Relaxed structures from a DFT study of P(CH3)3 adsorbed on Al-terminated θ-CuAl2(001) precovered with 10.9 Al per nm²

They can include metastable forms and reference structures, such as a clean host or a free molecule. Learned potentials proposed many of the starting structures, and made any amorphous part.

A slab (Al80C3Cu24H9P), relaxed in rev-vdW-DF2 with the first 48 atoms held:
117
Lattice="12.0884 0 0 0 12.0884 0 0 0 27.5" pbc="T T F"
Al 3.979 0.957 6
Al 10.023 0.957 6
Al 0.957 2.065 6
Al 7.001 2.065 6
Al 5.088 3.979 6
Al 11.132 3.979 6
Al 2.065 5.088 6
Al 8.11 5.088 6
Al 3.979 7.001 6
Al 10.023 7.001 6
Al 0.957 8.11 6
Al 7.001 8.11 6
Al 5.088 10.023 6
Al 11.132 10.023 6
Al 2.065 11.132 6
Al 8.11 11.132 6
Cu 0 0 7.218
Cu 6.044 0 7.218
Cu 3.022 3.022 7.218
Cu 9.066 3.022 7.218
Cu 0 6.044 7.218
Cu 6.044 6.044 7.218
Cu 3.022 9.066 7.218
Cu 9.066 9.066 7.218
Al 2.065 0.957 8.435
Al 8.11 0.957 8.435
Al 5.088 2.065 8.435
Al 11.132 2.065 8.435
Al 0.957 3.979 8.435
Al 7.001 3.979 8.435
Al 3.979 5.088 8.435
Al 10.023 5.088 8.435
Al 2.065 7.001 8.435
Al 8.11 7.001 8.435
Al 5.088 8.11 8.435
Al 11.132 8.11 8.435
Al 0.957 10.023 8.435
Al 7.001 10.023 8.435
Al 3.979 11.132 8.435
Al 10.023 11.132 8.435
Cu 0 0 9.653
Cu 6.044 0 9.653
Cu 3.022 3.022 9.653
Cu 9.066 3.022 9.653
Cu 0 6.044 9.653
Cu 6.044 6.044 9.653
Cu 3.022 9.066 9.653
Cu 9.066 9.066 9.653
Al 3.968 0.995 10.803
Al 0.947 2.077 10.804
Al 6.964 2.073 10.82
Al 11.155 3.948 10.819
Al 8.128 5.1 10.809
Al 3.962 6.982 10.822
Al 10.044 7.014 10.848
Al 6.992 8.091 10.806
Al 5.077 9.998 10.805
Al 11.158 9.963 10.782
Al 2.048 11.152 10.771
Al 8.122 11.162 10.821
Al 10.051 0.998 10.867
Al 5.043 4.013 10.872
Al 2.052 5.083 10.897
Al 1.002 8.052 10.862
Cu 9.057 2.997 12.124
Cu 3.001 3.069 12.121
Cu 0.036 6.044 12.121
Cu 6.055 6.034 12.118
Cu 3.02 9.086 12.118
Cu 9.043 9.074 12.125
Cu 5.994 12.054 12.143
Cu 12.069 12.067 12.098
Al 3.717 11.321 12.95
Al 6.939 3.907 13.046
Al 10.059 5.073 13.038
Al 0.859 9.908 12.98
Al 6.821 9.857 12.999
Al 9.986 11.171 13.037
Al 8.165 6.987 13.118
Al 8.036 0.913 13.173
Al 1.858 1.147 13.201
Al 5.021 2 13.206
Al 4.922 7.934 13.227
Al 0.883 3.897 13.324
Al 3.932 5.165 13.29
Al 10.991 8.049 13.308
Al 11.098 1.951 13.38
Al 2.074 7.086 13.374
Al 3.02 3.013 14.842
Al 9.054 3.093 14.775
Al 12.067 5.968 14.777
Al 6.266 6.104 14.847
Al 8.844 9.415 14.823
Al 5.696 11.656 14.796
Al 0.175 11.775 14.846
Al 3.289 9.427 14.883
Al 2.96 0.185 15.431
Al 9.622 0.245 15.393
Al 5.661 3.545 15.392
Al 9.051 5.734 15.418
Al 0.736 8.709 15.37
Al 6.082 8.913 15.433
Al 7.197 1.421 15.894
Al 10.51 7.813 16.127
H 6.785 10.629 18.229
P 7.078 0.942 18.27
H 4.689 0.592 18.426
H 8.496 11.073 18.427
C 7.473 11.313 18.748
H 5.124 2.28 18.783
C 5.41 1.233 18.956
H 9.23 1.796 18.974
H 7.96 3.041 19.098
C 8.191 1.982 19.281
H 7.379 11.178 19.836
H 5.379 1.013 20.034
H 8.077 1.759 20.352

A slab (Al80C3Cu24H9P), relaxed in rev-vdW-DF2 with the first 48 atoms held:
117
Lattice="12.0884 0 0 0 12.0884 0 0 0 27.5" pbc="T T F"
Al 3.979 0.957 6
Al 10.023 0.957 6
Al 0.957 2.065 6
Al 7.001 2.065 6
Al 5.088 3.979 6
Al 11.132 3.979 6
Al 2.065 5.088 6
Al 8.11 5.088 6
Al 3.979 7.001 6
Al 10.023 7.001 6
Al 0.957 8.11 6
Al 7.001 8.11 6
Al 5.088 10.023 6
Al 11.132 10.023 6
Al 2.065 11.132 6
Al 8.11 11.132 6
Cu 0 0 7.218
Cu 6.044 0 7.218
Cu 3.022 3.022 7.218
Cu 9.066 3.022 7.218
Cu 0 6.044 7.218
Cu 6.044 6.044 7.218
Cu 3.022 9.066 7.218
Cu 9.066 9.066 7.218
Al 2.065 0.957 8.435
Al 8.11 0.957 8.435
Al 5.088 2.065 8.435
Al 11.132 2.065 8.435
Al 0.957 3.979 8.435
Al 7.001 3.979 8.435
Al 3.979 5.088 8.435
Al 10.023 5.088 8.435
Al 2.065 7.001 8.435
Al 8.11 7.001 8.435
Al 5.088 8.11 8.435
Al 11.132 8.11 8.435
Al 0.957 10.023 8.435
Al 7.001 10.023 8.435
Al 3.979 11.132 8.435
Al 10.023 11.132 8.435
Cu 0 0 9.653
Cu 6.044 0 9.653
Cu 3.022 3.022 9.653
Cu 9.066 3.022 9.653
Cu 0 6.044 9.653
Cu 6.044 6.044 9.653
Cu 3.022 9.066 9.653
Cu 9.066 9.066 9.653
Al 3.969 0.995 10.803
Al 0.947 2.077 10.804
Al 6.963 2.074 10.82
Al 11.155 3.948 10.818
Al 8.128 5.1 10.81
Al 3.963 6.982 10.823
Al 10.044 7.013 10.848
Al 6.992 8.091 10.806
Al 5.077 9.998 10.805
Al 11.158 9.963 10.781
Al 2.048 11.152 10.771
Al 8.122 11.162 10.821
Al 10.051 0.998 10.866
Al 5.043 4.013 10.872
Al 2.053 5.083 10.897
Al 1.002 8.052 10.862
Cu 9.057 2.997 12.124
Cu 3.001 3.069 12.121
Cu 0.037 6.044 12.121
Cu 6.056 6.034 12.118
Cu 3.021 9.086 12.119
Cu 9.044 9.074 12.125
Cu 5.994 12.054 12.143
Cu 12.069 12.067 12.098
Al 3.719 11.321 12.95
Al 6.938 3.906 13.047
Al 10.06 5.073 13.038
Al 0.86 9.908 12.98
Al 6.822 9.857 12.999
Al 9.986 11.171 13.036
Al 8.166 6.987 13.118
Al 8.036 0.913 13.172
Al 1.859 1.145 13.2
Al 5.021 1.999 13.207
Al 4.923 7.934 13.229
Al 0.882 3.896 13.323
Al 3.932 5.165 13.291
Al 10.991 8.049 13.308
Al 11.097 1.95 13.379
Al 2.075 7.086 13.374
Al 3.017 3.013 14.841
Al 9.055 3.093 14.775
Al 12.068 5.968 14.777
Al 6.268 6.105 14.847
Al 8.845 9.416 14.823
Al 5.697 11.656 14.798
Al 0.175 11.775 14.845
Al 3.289 9.427 14.884
Al 2.961 0.185 15.43
Al 9.622 0.247 15.391
Al 5.655 3.548 15.392
Al 9.052 5.734 15.417
Al 0.736 8.709 15.37
Al 6.083 8.914 15.435
Al 7.195 1.426 15.89
Al 10.51 7.813 16.127
H 6.893 10.637 18.236
P 7.093 0.959 18.27
H 4.719 0.523 18.436
H 8.584 11.148 18.447
H 5.093 2.23 18.776
C 7.549 11.349 18.759
C 5.417 1.195 18.958
H 9.214 1.898 18.957
H 7.898 3.094 19.08
C 8.17 2.046 19.268
H 7.452 11.215 19.847
H 5.398 0.985 20.038
H 8.071 1.826 20.341

A slab (Al80C3Cu24H9P), relaxed in rev-vdW-DF2 with the first 48 atoms held:
117
Lattice="12.0884 0 0 0 12.0884 0 0 0 27.5" pbc="T T F"
Al 3.979 0.957 6
Al 10.023 0.957 6
Al 0.957 2.065 6
Al 7.001 2.065 6
Al 5.088 3.979 6
Al 11.132 3.979 6
Al 2.065 5.088 6
Al 8.11 5.088 6
Al 3.979 7.001 6
Al 10.023 7.001 6
Al 0.957 8.11 6
Al 7.001 8.11 6
Al 5.088 10.023 6
Al 11.132 10.023 6
Al 2.065 11.132 6
Al 8.11 11.132 6
Cu 0 0 7.218
Cu 6.044 0 7.218
Cu 3.022 3.022 7.218
Cu 9.066 3.022 7.218
Cu 0 6.044 7.218
Cu 6.044 6.044 7.218
Cu 3.022 9.066 7.218
Cu 9.066 9.066 7.218
Al 2.065 0.957 8.435
Al 8.11 0.957 8.435
Al 5.088 2.065 8.435
Al 11.132 2.065 8.435
Al 0.957 3.979 8.435
Al 7.001 3.979 8.435
Al 3.979 5.088 8.435
Al 10.023 5.088 8.435
Al 2.065 7.001 8.435
Al 8.11 7.001 8.435
Al 5.088 8.11 8.435
Al 11.132 8.11 8.435
Al 0.957 10.023 8.435
Al 7.001 10.023 8.435
Al 3.979 11.132 8.435
Al 10.023 11.132 8.435
Cu 0 0 9.653
Cu 6.044 0 9.653
Cu 3.022 3.022 9.653
Cu 9.066 3.022 9.653
Cu 0 6.044 9.653
Cu 6.044 6.044 9.653
Cu 3.022 9.066 9.653
Cu 9.066 9.066 9.653
Al 3.969 0.995 10.803
Al 0.948 2.077 10.804
Al 6.963 2.074 10.821
Al 11.156 3.948 10.819
Al 8.128 5.1 10.809
Al 3.963 6.982 10.823
Al 10.044 7.014 10.848
Al 6.992 8.091 10.806
Al 5.077 9.999 10.806
Al 11.159 9.963 10.781
Al 2.049 11.152 10.77
Al 8.122 11.162 10.821
Al 10.052 0.998 10.866
Al 5.043 4.013 10.872
Al 2.053 5.084 10.897
Al 1.002 8.052 10.862
Cu 9.058 2.997 12.124
Cu 3.002 3.07 12.12
Cu 0.037 6.044 12.121
Cu 6.056 6.035 12.118
Cu 3.021 9.087 12.119
Cu 9.044 9.075 12.125
Cu 5.994 12.055 12.144
Cu 12.07 12.067 12.097
Al 6.938 3.907 13.046
Al 10.059 5.074 13.037
Al 0.86 9.908 12.979
Al 6.822 9.858 13
Al 9.988 11.17 13.036
Al 3.72 11.321 12.951
Al 8.166 6.988 13.119
Al 8.038 0.912 13.172
Al 1.86 1.146 13.201
Al 5.021 1.999 13.207
Al 4.923 7.935 13.228
Al 0.883 3.897 13.323
Al 3.932 5.165 13.291
Al 10.991 8.049 13.308
Al 11.099 1.95 13.378
Al 2.075 7.087 13.374
Al 3.018 3.014 14.841
Al 9.057 3.093 14.774
Al 12.067 5.969 14.777
Al 6.267 6.105 14.847
Al 8.846 9.417 14.823
Al 5.697 11.656 14.8
Al 0.178 11.774 14.845
Al 3.288 9.427 14.884
Al 2.962 0.187 15.432
Al 9.625 0.244 15.391
Al 5.657 3.548 15.392
Al 9.051 5.734 15.417
Al 0.735 8.71 15.37
Al 6.083 8.914 15.434
Al 7.198 1.426 15.888
Al 10.51 7.813 16.127
P 7.127 0.969 18.269
H 6.829 10.656 18.252
H 8.543 11.099 18.422
H 4.74 0.632 18.479
H 5.192 2.321 18.812
C 7.525 11.344 18.756
H 9.297 1.821 18.915
C 5.475 1.274 18.989
H 8.036 3.073 19.052
C 8.266 2.015 19.242
H 7.448 11.218 19.846
H 5.466 1.062 20.068
H 8.176 1.806 20.319

A slab (Al80C3Cu24H9P), relaxed in rev-vdW-DF2 with the first 48 atoms held:
117
Lattice="12.0884 0 0 0 12.0884 0 0 0 27.5" pbc="T T F"
Al 3.979 0.957 6
Al 10.023 0.957 6
Al 0.957 2.065 6
Al 7.001 2.065 6
Al 5.088 3.979 6
Al 11.132 3.979 6
Al 2.065 5.088 6
Al 8.11 5.088 6
Al 3.979 7.001 6
Al 10.023 7.001 6
Al 0.957 8.11 6
Al 7.001 8.11 6
Al 5.088 10.023 6
Al 11.132 10.023 6
Al 2.065 11.132 6
Al 8.11 11.132 6
Cu 0 0 7.218
Cu 6.044 0 7.218
Cu 3.022 3.022 7.218
Cu 9.066 3.022 7.218
Cu 0 6.044 7.218
Cu 6.044 6.044 7.218
Cu 3.022 9.066 7.218
Cu 9.066 9.066 7.218
Al 2.065 0.957 8.435
Al 8.11 0.957 8.435
Al 5.088 2.065 8.435
Al 11.132 2.065 8.435
Al 0.957 3.979 8.435
Al 7.001 3.979 8.435
Al 3.979 5.088 8.435
Al 10.023 5.088 8.435
Al 2.065 7.001 8.435
Al 8.11 7.001 8.435
Al 5.088 8.11 8.435
Al 11.132 8.11 8.435
Al 0.957 10.023 8.435
Al 7.001 10.023 8.435
Al 3.979 11.132 8.435
Al 10.023 11.132 8.435
Cu 0 0 9.653
Cu 6.044 0 9.653
Cu 3.022 3.022 9.653
Cu 9.066 3.022 9.653
Cu 0 6.044 9.653
Cu 6.044 6.044 9.653
Cu 3.022 9.066 9.653
Cu 9.066 9.066 9.653
Al 3.969 0.995 10.803
Al 0.948 2.077 10.804
Al 6.964 2.073 10.82
Al 11.156 3.948 10.819
Al 8.128 5.1 10.81
Al 3.963 6.982 10.823
Al 10.044 7.013 10.848
Al 6.992 8.09 10.806
Al 5.077 9.998 10.805
Al 11.159 9.963 10.781
Al 2.049 11.152 10.77
Al 8.122 11.162 10.821
Al 10.052 0.998 10.866
Al 5.043 4.013 10.872
Al 2.052 5.083 10.897
Al 1.002 8.051 10.862
Cu 9.058 2.997 12.124
Cu 3.002 3.07 12.121
Cu 0.037 6.044 12.121
Cu 6.056 6.033 12.118
Cu 3.021 9.086 12.119
Cu 9.044 9.074 12.125
Cu 5.994 12.054 12.143
Cu 12.07 12.067 12.097
Al 3.719 11.321 12.95
Al 6.938 3.906 13.046
Al 10.059 5.073 13.038
Al 0.859 9.907 12.979
Al 6.822 9.856 12.999
Al 9.988 11.17 13.035
Al 8.165 6.987 13.12
Al 8.037 0.912 13.172
Al 1.86 1.147 13.201
Al 5.021 1.998 13.207
Al 4.922 7.933 13.229
Al 0.884 3.897 13.324
Al 3.932 5.165 13.29
Al 10.991 8.048 13.308
Al 11.099 1.951 13.378
Al 2.074 7.087 13.374
Al 3.021 3.014 14.842
Al 9.055 3.092 14.774
Al 12.067 5.969 14.777
Al 6.266 6.101 14.848
Al 8.846 9.416 14.822
Al 5.697 11.655 14.798
Al 0.179 11.774 14.845
Al 3.288 9.427 14.884
Al 2.963 0.187 15.431
Al 9.629 0.249 15.388
Al 5.663 3.541 15.394
Al 9.051 5.733 15.418
Al 0.735 8.71 15.37
Al 6.083 8.912 15.435
Al 7.202 1.418 15.893
Al 10.509 7.813 16.127
H 6.92 10.611 18.225
P 7.118 0.933 18.27
H 8.612 11.122 18.425
H 4.747 0.491 18.453
C 7.58 11.321 18.747
H 5.119 2.197 18.795
C 5.447 1.163 18.972
H 9.243 1.869 18.951
H 7.928 3.064 19.087
C 8.201 2.015 19.268
H 7.492 11.181 19.834
H 5.436 0.949 20.051
H 8.108 1.79 20.341

A slab (Al80C3Cu24H9P), relaxed in rev-vdW-DF2 with the first 48 atoms held:
117
Lattice="12.0884 0 0 0 12.0884 0 0 0 27.5" pbc="T T F"
Al 3.979 0.957 6
Al 10.023 0.957 6
Al 0.957 2.065 6
Al 7.001 2.065 6
Al 5.088 3.979 6
Al 11.132 3.979 6
Al 2.065 5.088 6
Al 8.11 5.088 6
Al 3.979 7.001 6
Al 10.023 7.001 6
Al 0.957 8.11 6
Al 7.001 8.11 6
Al 5.088 10.023 6
Al 11.132 10.023 6
Al 2.065 11.132 6
Al 8.11 11.132 6
Cu 0 0 7.218
Cu 6.044 0 7.218
Cu 3.022 3.022 7.218
Cu 9.066 3.022 7.218
Cu 0 6.044 7.218
Cu 6.044 6.044 7.218
Cu 3.022 9.066 7.218
Cu 9.066 9.066 7.218
Al 2.065 0.957 8.435
Al 8.11 0.957 8.435
Al 5.088 2.065 8.435
Al 11.132 2.065 8.435
Al 0.957 3.979 8.435
Al 7.001 3.979 8.435
Al 3.979 5.088 8.435
Al 10.023 5.088 8.435
Al 2.065 7.001 8.435
Al 8.11 7.001 8.435
Al 5.088 8.11 8.435
Al 11.132 8.11 8.435
Al 0.957 10.023 8.435
Al 7.001 10.023 8.435
Al 3.979 11.132 8.435
Al 10.023 11.132 8.435
Cu 0 0 9.653
Cu 6.044 0 9.653
Cu 3.022 3.022 9.653
Cu 9.066 3.022 9.653
Cu 0 6.044 9.653
Cu 6.044 6.044 9.653
Cu 3.022 9.066 9.653
Cu 9.066 9.066 9.653
Al 3.979 1 10.806
Al 0.951 2.079 10.817
Al 6.973 2.064 10.837
Al 11.161 3.954 10.827
Al 8.123 5.1 10.812
Al 3.959 6.98 10.812
Al 10.04 7.006 10.822
Al 6.987 8.094 10.806
Al 5.074 10.002 10.795
Al 11.154 9.979 10.79
Al 2.061 11.169 10.764
Al 8.119 11.169 10.826
Al 10.045 1 10.861
Al 5.054 4.006 10.86
Al 2.054 5.078 10.892
Al 1.009 8.048 10.873
Cu 9.065 3.008 12.107
Cu 3.027 3.066 12.128
Cu 0.05 6.035 12.123
Cu 6.043 6.031 12.117
Cu 3.023 9.093 12.102
Cu 9.044 9.082 12.145
Cu 5.999 12.052 12.123
Cu 12.064 12.08 12.106
Al 6.943 3.904 13.047
Al 6.784 9.859 12.989
Al 0.903 9.959 12.991
Al 9.958 11.221 13.034
Al 3.744 11.316 12.951
Al 10.071 5.082 13.054
Al 8.163 6.976 13.105
Al 7.971 0.967 13.237
Al 1.871 1.14 13.21
Al 5.036 1.973 13.23
Al 4.9 7.936 13.227
Al 11.087 8.094 13.186
Al 11.129 1.993 13.347
Al 0.918 3.913 13.333
Al 3.899 5.191 13.27
Al 2.055 7.141 13.41
Al 9.068 3.085 14.735
Al 3.048 3.018 14.842
Al 0.001 5.985 14.79
Al 6.221 6.105 14.826
Al 8.805 9.435 14.759
Al 5.735 11.682 14.819
Al 3.28 9.44 14.896
Al 0.164 11.786 14.87
Al 2.99 0.178 15.424
Al 9.629 0.332 15.409
Al 5.693 3.526 15.413
Al 8.975 5.694 15.4
Al 0.683 8.81 15.374
Al 6.054 8.922 15.438
Al 7.262 1.431 15.941
Al 10.427 7.808 16.015
H 9.598 10.663 18.231
P 10.119 8.303 18.37
H 7.706 8.437 18.417
H 11.346 10.389 18.434
C 10.349 10.068 18.772
H 8.276 6.816 18.878
C 8.458 7.892 19.008
H 0.223 7.682 19.185
H 11.152 6.336 19.342
C 11.283 7.42 19.47
H 10.248 10.242 19.854
H 8.362 8.161 20.07
H 11.113 7.689 20.523
